Relaxed point defects in CdZnSi2P4 (I-4)

Each is one defect in a periodic cell, named by the atoms that it adds and removes. Nearby atoms may have rearranged, and its site needn't be the most stable one. Unless it was free, the lattice is the bulk crystal's, which may come from another functional.

Sn in place of one P atom (Cd6P23Si12SnZn6, charge +3), relaxed in r2SCAN:
48
Lattice="2.7633 -8.29 -5.2562 2.7633 8.29 -5.2562 8.29 -2.7633 5.2562" pbc="T T T"
Zn 5.441 -2.884 -7.972
P 6.86 -1.377 -6.828
P 4.136 1.195 -6.749
P 4.189 -4.29 -6.568
Si 5.476 -0.161 -5.626
Cd 2.77 8.271 -5.261
Si 5.466 -5.499 -5.178
Cd 2.758 -2.69 -5.204
Cd 8.207 -2.729 -5.21
P 4.344 4.141 -3.963
P 4.285 -6.861 -3.868
P 12.271 -4.237 -3.906
P 9.876 -1.366 -3.938
P 4.446 -1.148 -3.853
P 6.733 -4.216 -3.842
Sn 6.628 1.11 -3.765
Si 5.514 -8.33 -2.692
Zn 2.743 -5.522 -2.665
Si 11.02 -2.838 -2.678
Zn 8.261 -5.533 -2.573
Si 5.559 -2.733 -2.642
Zn 2.747 0.065 -2.603
Zn 8.623 -0.184 -2.403
Si 5.416 2.972 -2.369
P 6.945 -7.173 -1.365
P 4.064 -3.954 -1.408
P 1.478 -1.546 -1.379
P 9.616 -9.498 -1.345
P 9.583 -3.962 -1.34
P 6.976 -1.514 -1.344
P 4.024 1.614 -1.293
P 9.6 1.615 -1.342
P 7.011 4.053 -1.288
Cd 5.757 -5.36 -0.199
Si 8.317 -8.295 0.006
Si 2.786 -2.751 -0.001
Cd 11.031 -0.083 -0.001
Cd 5.519 0.037 0.019
Si 8.307 -2.731 0.053
Si 8.246 2.762 0.066
P 9.489 -6.948 1.379
P 7.074 -4.034 1.43
P 4.001 -1.453 1.352
P 9.476 -1.402 1.428
P 7.046 1.451 1.419
Si 8.313 -5.507 2.641
Zn 5.521 -2.704 2.654
Si 8.26 0.034 2.69

Sn in place of one P atom (Cd6P23Si12SnZn6, charge +2, atomic moments summing to 0.6 μB), relaxed in r2SCAN:
48
Lattice="2.7633 -8.29 -5.2562 2.7633 8.29 -5.2562 8.29 -2.7633 5.2562" pbc="T T T"
Zn 5.439 -2.864 -7.991
P 6.851 -1.358 -6.84
P 4.124 1.193 -6.76
P 4.185 -4.278 -6.569
Si 5.492 -0.116 -5.653
Si 5.471 -5.492 -5.188
Cd 2.785 -2.666 -5.19
Cd 8.212 -2.726 -5.234
P 4.31 4.179 -3.95
P 4.289 -6.853 -3.873
P 12.246 -4.235 -3.923
P 9.862 -1.36 -3.937
P 6.735 -4.206 -3.846
P 4.505 -1.099 -3.82
Sn 6.594 1.018 -3.721
Si 5.521 -8.327 -2.699
Zn 2.741 -5.521 -2.666
Si 11.008 -2.826 -2.695
Zn 8.272 -5.534 -2.583
Si 5.57 -2.739 -2.622
Zn 2.743 0.07 -2.583
Si 11.065 2.763 -2.607
Zn 8.573 -0.184 -2.427
Si 5.413 2.931 -2.444
P 9.617 -9.487 -1.352
P 6.947 -7.161 -1.372
P 4.06 -3.952 -1.4
P 1.47 -1.552 -1.38
P 9.592 -3.965 -1.337
P 6.989 -1.55 -1.307
P 4.027 1.618 -1.284
P 9.618 1.582 -1.333
P 6.981 4.04 -1.317
Cd 5.723 -5.383 -0.185
Si 8.309 -8.293 0.004
Si 2.769 -2.755 -0.002
Cd 11.048 -0.079 0.007
Cd 5.523 0.036 0.016
Si 8.246 2.757 0.021
Cd 11.054 5.512 -0.005
Si 8.303 -2.757 0.065
P 4 -1.457 1.345
P 9.494 -6.941 1.371
P 7.079 -4.063 1.436
P 9.483 -1.414 1.424
P 7.057 1.457 1.404
Zn 5.523 -2.719 2.653
Si 8.271 0.036 2.674

Sn in place of one P atom (Cd12P47Si24SnZn12, charge -1), relaxed in r2SCAN:
96
Lattice="-8.29 -8.29 -5.2562 8.29 -8.29 -5.2562 5.5266 -5.5266 10.5125" pbc="T T T"
P 1.565 -15.12 -9.134
Zn -0.009 -13.831 -7.865
P 1.301 -17.842 -6.712
P 1.308 -12.221 -6.659
P -4.186 -12.261 -6.624
Cd 2.883 -13.693 -5.378
Cd 2.75 -19.304 -5.255
Si 5.542 -11.037 -5.251
Cd -2.719 -13.826 -5.25
Si -0.008 -11.046 -5.248
P 4.368 -17.932 -3.878
Sn 1.366 -15.261 -3.881
P -1.247 -12.309 -3.864
P 4.355 -12.328 -3.87
P -4.33 -9.726 -3.901
P 1.2 -9.74 -3.876
P 6.738 -9.715 -3.904
P 4.295 -6.862 -3.886
P -1.187 -6.842 -3.892
Zn 8.291 -11.084 -2.694
Si 5.529 -13.806 -2.617
Zn 2.746 -11.067 -2.604
Zn -2.78 -11.003 -2.624
Si -5.532 -8.294 -2.637
Si 0.007 -8.289 -2.621
Si 5.49 -8.304 -2.645
Zn -2.749 -5.519 -2.648
Zn 2.769 -5.513 -2.629
Zn 2.915 -16.689 -2.505
Si -0.048 -13.713 -2.547
P 4.088 -20.541 -1.359
P 6.983 -12.592 -1.389
P 4.074 -9.51 -1.358
P -4.045 -7.103 -1.417
P 1.457 -7.087 -1.373
P 6.935 -7.125 -1.415
P -1.441 -3.963 -1.371
P -1.477 -14.967 -1.329
P 4.132 -14.992 -1.301
P 1.428 -12.544 -1.282
P -1.435 -9.484 -1.348
Si 8.245 -8.369 -0.101
Cd -0.005 -16.56 -0.026
Cd 5.548 -16.588 0.048
Si 2.755 -13.802 0.022
Si 8.303 -13.779 -0.006
Cd 5.505 -11.093 0.012
Si -2.761 -8.281 0.006
Si 2.776 -8.281 0.009
Cd -0.007 -5.545 -0.012
Si 2.774 -2.776 -0.006
Cd -0.012 -11.007 0.082
P 7.056 -9.637 1.347
P 1.577 -4.111 1.341
P 3.962 -18.042 1.379
P 1.56 -15.142 1.375
P 7.109 -15.096 1.364
P -1.55 -12.521 1.402
P 3.95 -12.5 1.402
P 9.506 -12.482 1.38
P 1.575 -9.566 1.41
P -1.562 -6.968 1.383
P 3.984 -6.964 1.375
Si 2.773 -16.581 2.626
Si 8.284 -16.548 2.624
Zn 0.023 -13.824 2.643
Zn 5.539 -13.798 2.626
Si -2.734 -11.066 2.643
Si 2.77 -11.031 2.649
Si 8.295 -11.032 2.621
Zn 5.56 -8.268 2.627
Si 2.783 -5.517 2.634
Zn 11.043 -13.805 2.657
Zn 0.003 -8.264 2.656
P 4.219 -15.368 3.873
P 9.731 -15.373 3.897
P 1.327 -12.242 3.901
P 6.855 -12.24 3.883
P 9.75 -9.868 3.921
P -1.306 -9.843 3.901
P 4.227 -9.834 3.894
P 1.331 -6.708 3.897
P 4.206 -4.298 3.899
Cd -2.743 -13.803 5.253
Cd 2.775 -13.819 5.252
Cd 8.266 -13.822 5.251
Si 11.04 -11.079 5.28
Si 0.008 -11.042 5.271
Si 5.541 -11.046 5.26
Cd 2.769 -8.281 5.259
Si 5.491 -5.517 5.295
P 1.203 -9.718 6.634
P 6.734 -9.722 6.63
P 4.298 -6.835 6.663
Si 5.528 -8.281 7.891
P 6.984 -7.091 9.147

Sn in place of one P atom (Cd12P47Si24SnZn12, charge +1), relaxed in r2SCAN:
96
Lattice="-8.29 -8.29 -5.2562 8.29 -8.29 -5.2562 5.5266 -5.5266 10.5125" pbc="T T T"
P 1.561 -15.145 -9.171
Zn -0.013 -13.831 -7.942
P -4.19 -12.276 -6.656
P 1.273 -12.295 -6.616
Cd 2.967 -13.718 -5.445
Cd -2.745 -13.832 -5.27
Si 5.506 -11.076 -5.273
Si -0.021 -11.051 -5.24
P -4.306 -9.748 -3.951
P 4.382 -17.971 -3.893
P -1.282 -12.313 -3.884
P 6.702 -9.769 -3.915
P 1.203 -9.741 -3.892
P -1.196 -6.856 -3.906
P 4.26 -6.864 -3.939
Sn 1.129 -15.54 -3.754
P 4.318 -12.366 -3.837
Zn 8.271 -11.157 -2.751
Si -5.528 -8.334 -2.715
Si 5.444 -8.32 -2.718
Zn -2.764 -5.553 -2.652
Zn 2.753 -5.525 -2.651
Si 5.54 -13.813 -2.591
Zn -2.807 -11.014 -2.622
Zn 2.737 -11.047 -2.597
Si 0.003 -8.296 -2.633
Zn 3.016 -16.721 -2.487
Si -0.116 -13.682 -2.535
P 9.619 -9.622 -1.562
P 6.874 -7.09 -1.528
P 4.084 -20.567 -1.363
P -1.439 -9.497 -1.369
P 4.081 -9.503 -1.36
P -4.077 -7.181 -1.397
P 1.452 -7.094 -1.393
P -1.463 -3.993 -1.379
P -1.491 -14.99 -1.316
P 4.128 -14.998 -1.308
P 1.427 -12.561 -1.32
P 6.988 -12.589 -1.345
Si 8.255 -8.353 -0.397
Cd 0.005 -16.558 0.007
Cd 5.559 -16.601 0.023
Si 2.765 -13.789 0.011
Si 8.309 -13.816 0.008
Cd 5.576 -10.98 0.035
Cd 11.035 -11.035 -0.008
Si -2.737 -8.312 0.024
Si 2.76 -8.283 -0.004
Cd -0.016 -5.564 -0.03
Si 2.772 -2.796 -0.035
Cd -0.005 -0.034 -0.007
Cd -0.015 -11.02 0.059
P 1.581 -4.141 1.308
P 3.964 -18.034 1.355
P 1.582 -15.126 1.372
P 7.098 -15.134 1.38
P -1.542 -12.534 1.39
P 3.987 -12.464 1.368
P 9.513 -12.498 1.374
P 1.567 -9.578 1.389
P 7.27 -9.42 1.395
P -1.561 -6.969 1.393
P 3.976 -6.969 1.354
Si 2.778 -16.586 2.616
Si 8.281 -16.606 2.625
Zn 0.015 -13.844 2.637
Zn 5.539 -13.798 2.607
Si -2.727 -11.101 2.645
Si 2.77 -11.033 2.627
Si 8.345 -11.029 2.616
Zn 0.002 -8.285 2.65
Zn 5.522 -8.246 2.628
Si 2.774 -5.531 2.623
Zn 11.035 -13.828 2.655
P 6.846 -12.209 3.842
P 4.238 -15.382 3.853
P 9.706 -15.404 3.885
P 1.333 -12.258 3.872
P -1.308 -9.859 3.885
P 9.773 -9.852 3.927
P 4.224 -9.829 3.871
P 1.327 -6.726 3.889
P 4.199 -4.315 3.891
Cd 2.791 -13.824 5.212
Cd 8.235 -13.824 5.197
Si 0.011 -11.064 5.241
Si 5.529 -11.038 5.246
Si 11.059 -11.09 5.273
Cd 2.76 -8.298 5.256
Si 5.482 -5.518 5.303
P 1.201 -9.754 6.623
P 6.725 -9.727 6.618
P 4.287 -6.849 6.655
Si 5.511 -8.299 7.884
P 6.971 -7.11 9.134

Sn in place of one P atom (Cd12P47Si24SnZn12, atomic moments summing to 0.5 μB), relaxed in r2SCAN:
96
Lattice="-8.29 -8.29 -5.2562 8.29 -8.29 -5.2562 5.5266 -5.5266 10.5125" pbc="T T T"
P 1.558 -15.13 -9.146
Zn -0.021 -13.833 -7.898
P 1.299 -17.863 -6.739
P -4.191 -12.267 -6.641
P 1.294 -12.268 -6.629
Cd 2.971 -13.695 -5.414
Cd 2.743 -19.32 -5.267
Cd -2.735 -13.827 -5.261
Si 5.539 -11.05 -5.263
Si -0.015 -11.045 -5.249
P 4.38 -17.954 -3.902
Sn 1.317 -15.31 -3.867
P -1.263 -12.305 -3.878
P -4.329 -9.735 -3.92
P 1.204 -9.74 -3.891
P 6.73 -9.732 -3.908
P -1.19 -6.85 -3.906
P 4.29 -6.847 -3.927
P 4.354 -12.334 -3.847
Zn 8.288 -11.109 -2.709
Si -5.542 -8.314 -2.664
Si 5.476 -8.299 -2.681
Zn -2.746 -5.527 -2.662
Si 5.548 -13.815 -2.613
Zn 2.741 -11.054 -2.605
Zn -2.798 -11.007 -2.626
Si 0.009 -8.291 -2.635
Zn 2.766 -5.518 -2.647
Zn 3.008 -16.678 -2.511
Si -0.072 -13.681 -2.544
P 6.917 -7.112 -1.453
P 4.082 -20.548 -1.371
P 6.99 -12.603 -1.379
P -1.432 -9.492 -1.367
P 4.072 -9.501 -1.375
P -4.045 -7.139 -1.425
P 1.458 -7.09 -1.388
P -1.442 -3.973 -1.379
P -1.47 -14.984 -1.344
P 4.147 -14.988 -1.297
P 1.43 -12.541 -1.293
Si 8.223 -8.379 -0.179
Cd -0.004 -16.565 -0.02
Cd 5.564 -16.601 0.038
Si 2.752 -13.803 0.016
Si 8.306 -13.804 -0.003
Cd 5.508 -11.077 -0.009
Si -2.743 -8.299 0.003
Si 2.772 -8.282 -0.002
Cd -0.004 -5.553 -0.023
Si 2.769 -2.785 -0.02
Cd -0.012 -11.005 0.073
P 7.075 -9.615 1.336
P 1.579 -4.122 1.331
P 3.962 -18.035 1.362
P 1.561 -15.142 1.369
P 7.109 -15.121 1.375
P -1.542 -12.531 1.385
P 3.959 -12.498 1.384
P 9.503 -12.491 1.372
P 1.574 -9.57 1.398
P -1.557 -6.976 1.377
P 3.981 -6.969 1.365
Si 2.772 -16.583 2.617
Si 8.287 -16.583 2.629
Zn 0.021 -13.833 2.636
Zn 5.54 -13.802 2.616
Zn 11.036 -13.816 2.645
Si -2.732 -11.089 2.63
Si 2.77 -11.036 2.632
Si 8.298 -11.031 2.601
Zn 0.005 -8.275 2.649
Zn 5.549 -8.273 2.615
Si 2.781 -5.527 2.628
P 4.224 -15.376 3.86
P 9.725 -15.391 3.89
P 1.328 -12.249 3.885
P 6.852 -12.232 3.866
P -1.308 -9.858 3.881
P 4.223 -9.837 3.88
P 9.752 -9.833 3.875
P 1.331 -6.721 3.892
P 4.204 -4.305 3.892
Cd -2.757 -13.818 5.245
Cd 2.777 -13.825 5.233
Cd 8.261 -13.822 5.224
Si 11.046 -11.057 5.248
Si 5.537 -11.043 5.248
Si 0.004 -11.056 5.255
Cd 2.767 -8.292 5.254
Si 5.497 -5.523 5.281
P 1.201 -9.737 6.623
P 6.732 -9.725 6.62
P 4.297 -6.838 6.648
Si 5.524 -8.285 7.879
P 6.977 -7.097 9.138
